Relaxed structures from a DFT study of gaseous Zr(OEt)2; name: diethoxozirconium

They can include metastable forms and fragments. An ion may have rearranged or come apart. Learned potentials proposed many of the starting structures.

The neutral form of Zr(OEt)2 (4 C, 10 H, 2 O and 1 Zr atoms, singlet), relaxed in ωB97X-D3(BJ):
17
pbc="F F F"
Zr -0.275 -0.766 2.245
C 1.357 -1.276 -1.182
C 1.422 -2.313 -0.072
O 0.756 -1.871 1.088
H 0.311 -1.064 -1.455
H 1.829 -0.333 -0.86
H 1.883 -1.635 -2.081
H 2.472 -2.532 0.19
H 0.961 -3.26 -0.402
C -1.22 1.801 -0.447
C -1.476 2.016 1.036
O -1.085 0.897 1.796
H -1.783 0.927 -0.814
H -1.534 2.683 -1.027
H -0.149 1.626 -0.636
H -2.548 2.205 1.22
H -0.92 2.898 1.4

The cation of Zr(OEt)2 (4 C, 10 H, 2 O and 1 Zr atoms, charge +1, doublet), relaxed in ωB97X-D3(BJ):
17
pbc="F F F"
Zr -0.428 -0.791 2.367
C 1.347 -1.224 -1.105
C 1.284 -2.254 0.002
O 0.56 -1.751 1.138
H 0.34 -0.961 -1.46
H 1.861 -0.311 -0.767
H 1.912 -1.636 -1.956
H 2.286 -2.528 0.364
H 0.768 -3.171 -0.321
C -1.1 1.751 -0.546
C -1.399 1.971 0.921
O -1.049 0.815 1.701
H -1.668 0.895 -0.941
H -1.391 2.645 -1.117
H -0.026 1.577 -0.71
H -2.469 2.156 1.097
H -0.827 2.816 1.334

The anion of Zr(OEt)2 (4 C, 10 H, 2 O and 1 Zr atoms, charge -1, doublet), relaxed in ωB97X-D3(BJ):
17
pbc="F F F"
Zr -0.073 -0.228 0.695
C 2.342 -2.813 -1.485
C 1.851 -2.884 -0.039
O 1.065 -1.8 0.296
H 1.485 -2.775 -2.177
H 2.936 -1.897 -1.639
H 2.966 -3.689 -1.738
H 2.729 -2.946 0.639
H 1.283 -3.829 0.103
C -2.124 3.331 0.056
C -2.051 2.425 1.285
O -1.24 1.327 1.075
H -2.512 2.77 -0.809
H -2.781 4.201 0.241
H -1.117 3.696 -0.206
H -3.079 2.097 1.553
H -1.68 3.016 2.15
